Relaxed crystal structures

PrNiBi (F-43m), relaxed in HSE06:
{"group": "F-43m", "cell": {"a": 6.622}, "sites": [["Pr", "4a", 0, 0, 0], ["Ni", "4c", 0.25, 0.25, 0.25], ["Bi", "4b", 0.5, 0.5, 0.5]]}

Pr7MoNi8Bi8 (F-43m), relaxed in HSE06:
{"group": "F-43m", "cell": {"a": 13.138}, "sites": [["Pr", "4a", 0, 0, 0], ["Pr", "24g", 0.0002, 0.25, 0.25], ["Mo", "4b", 0.5, 0.5, 0.5], ["Ni", "16e", 0.3883, 0.3883, 0.3883], ["Ni", "16e", 0.8746, 0.8746, 0.8746], ["Bi", "4c", 0.25, 0.25, 0.25], ["Bi", "4d", 0.75, 0.75, 0.75], ["Bi", "24f", 0.2549, 0, 0]]}

Pr7Ni8AlBi8 (F-43m), relaxed in HSE06:
{"group": "F-43m", "cell": {"a": 13.163}, "sites": [["Pr", "4a", 0, 0, 0], ["Pr", "24g", 0.0008, 0.25, 0.25], ["Ni", "16e", 0.3928, 0.3928, 0.3928], ["Ni", "16e", 0.8742, 0.8742, 0.8742], ["Al", "4b", 0.5, 0.5, 0.5], ["Bi", "4c", 0.25, 0.25, 0.25], ["Bi", "4d", 0.75, 0.75, 0.75], ["Bi", "24f", 0.2538, 0, 0]]}

Pr7TiNi8Bi8 (F-43m), relaxed in HSE06:
{"group": "F-43m", "cell": {"a": 13.126}, "sites": [["Pr", "4a", 0, 0, 0], ["Pr", "24g", 0.0003, 0.25, 0.25], ["Ti", "4b", 0.5, 0.5, 0.5], ["Ni", "16e", 0.1254, 0.1254, 0.1254], ["Ni", "16e", 0.6085, 0.6085, 0.6085], ["Bi", "4c", 0.25, 0.25, 0.25], ["Bi", "4d", 0.75, 0.75, 0.75], ["Bi", "24f", 0.2548, 0, 0]]}

Pr7Ni8AlBi8 (F-43m), relaxed in r2SCAN:
{"group": "F-43m", "cell": {"a": 13.193}, "sites": [["Pr", "4a", 0, 0, 0], ["Pr", "24g", 0.0007, 0.25, 0.25], ["Ni", "16e", 0.3915, 0.3915, 0.3915], ["Ni", "16e", 0.8741, 0.8741, 0.8741], ["Al", "4b", 0.5, 0.5, 0.5], ["Bi", "4c", 0.25, 0.25, 0.25], ["Bi", "4d", 0.75, 0.75, 0.75], ["Bi", "24f", 0.2548, 0, 0]]}

Pr7TiNi8Bi8 (F-43m), relaxed in r2SCAN:
{"group": "F-43m", "cell": {"a": 13.165}, "sites": [["Pr", "4a", 0, 0, 0], ["Pr", "24g", 0.0003, 0.25, 0.25], ["Ti", "4b", 0.5, 0.5, 0.5], ["Ni", "16e", 0.1256, 0.1256, 0.1256], ["Ni", "16e", 0.6088, 0.6088, 0.6088], ["Bi", "4c", 0.25, 0.25, 0.25], ["Bi", "4d", 0.75, 0.75, 0.75], ["Bi", "24f", 0.2552, 0, 0]]}

Pr7HfNi8Bi8 (F-43m), relaxed in HSE06:
{"group": "F-43m", "cell": {"a": 13.149}, "sites": [["Pr", "4a", 0, 0, 0], ["Pr", "24g", 0.0005, 0.25, 0.25], ["Hf", "4b", 0.5, 0.5, 0.5], ["Ni", "16e", 0.1254, 0.1254, 0.1254], ["Ni", "16e", 0.6136, 0.6136, 0.6136], ["Bi", "4c", 0.25, 0.25, 0.25], ["Bi", "4d", 0.75, 0.75, 0.75], ["Bi", "24f", 0.2541, 0, 0]]}

Pr7ZrNi8Bi8 (F-43m), relaxed in HSE06:
{"group": "F-43m", "cell": {"a": 13.149}, "sites": [["Pr", "4a", 0, 0, 0], ["Pr", "24g", 0.0006, 0.25, 0.25], ["Zr", "4b", 0.5, 0.5, 0.5], ["Ni", "16e", 0.1253, 0.1253, 0.1253], ["Ni", "16e", 0.6147, 0.6147, 0.6147], ["Bi", "4c", 0.25, 0.25, 0.25], ["Bi", "4d", 0.75, 0.75, 0.75], ["Bi", "24f", 0.2539, 0, 0]]}

Pr7ScNi8Bi8 (F-43m), relaxed in HSE06:
{"group": "F-43m", "cell": {"a": 13.153}, "sites": [["Pr", "4a", 0, 0, 0], ["Pr", "24g", 0.0003, 0.25, 0.25], ["Sc", "4b", 0.5, 0.5, 0.5], ["Ni", "16e", 0.1253, 0.1253, 0.1253], ["Ni", "16e", 0.6183, 0.6183, 0.6183], ["Bi", "4c", 0.25, 0.25, 0.25], ["Bi", "4d", 0.75, 0.75, 0.75], ["Bi", "24f", 0.2551, 0, 0]]}

Pr7YNi8Bi8 (F-43m), relaxed in HSE06:
{"group": "F-43m", "cell": {"a": 13.2}, "sites": [["Pr", "4a", 0, 0, 0], ["Pr", "24g", 0.0001, 0.25, 0.25], ["Y", "4b", 0.5, 0.5, 0.5], ["Ni", "16e", 0.1252, 0.1252, 0.1252], ["Ni", "16e", 0.6227, 0.6227, 0.6227], ["Bi", "4c", 0.25, 0.25, 0.25], ["Bi", "4d", 0.75, 0.75, 0.75], ["Bi", "24f", 0.2525, 0, 0]]}

LaPr7Ni8Bi8 (F-43m), relaxed in HSE06:
{"group": "F-43m", "cell": {"a": 13.26}, "sites": [["La", "4a", 0, 0, 0], ["Pr", "4b", 0.5, 0.5, 0.5], ["Pr", "24g", 0.0001, 0.25, 0.25], ["Ni", "16e", 0.1245, 0.1245, 0.1245], ["Ni", "16e", 0.6249, 0.6249, 0.6249], ["Bi", "4c", 0.25, 0.25, 0.25], ["Bi", "4d", 0.75, 0.75, 0.75], ["Bi", "24f", 0.251, 0, 0]]}

SrPr7Ni8Bi8 (F-43m), relaxed in HSE06:
{"group": "F-43m", "cell": {"a": 13.289}, "sites": [["Sr", "4a", 0, 0, 0], ["Pr", "4b", 0.5, 0.5, 0.5], ["Pr", "24g", 0.0003, 0.25, 0.25], ["Ni", "16e", 0.129, 0.129, 0.129], ["Ni", "16e", 0.6247, 0.6247, 0.6247], ["Bi", "4c", 0.25, 0.25, 0.25], ["Bi", "4d", 0.75, 0.75, 0.75], ["Bi", "24f", 0.2509, 0, 0]]}
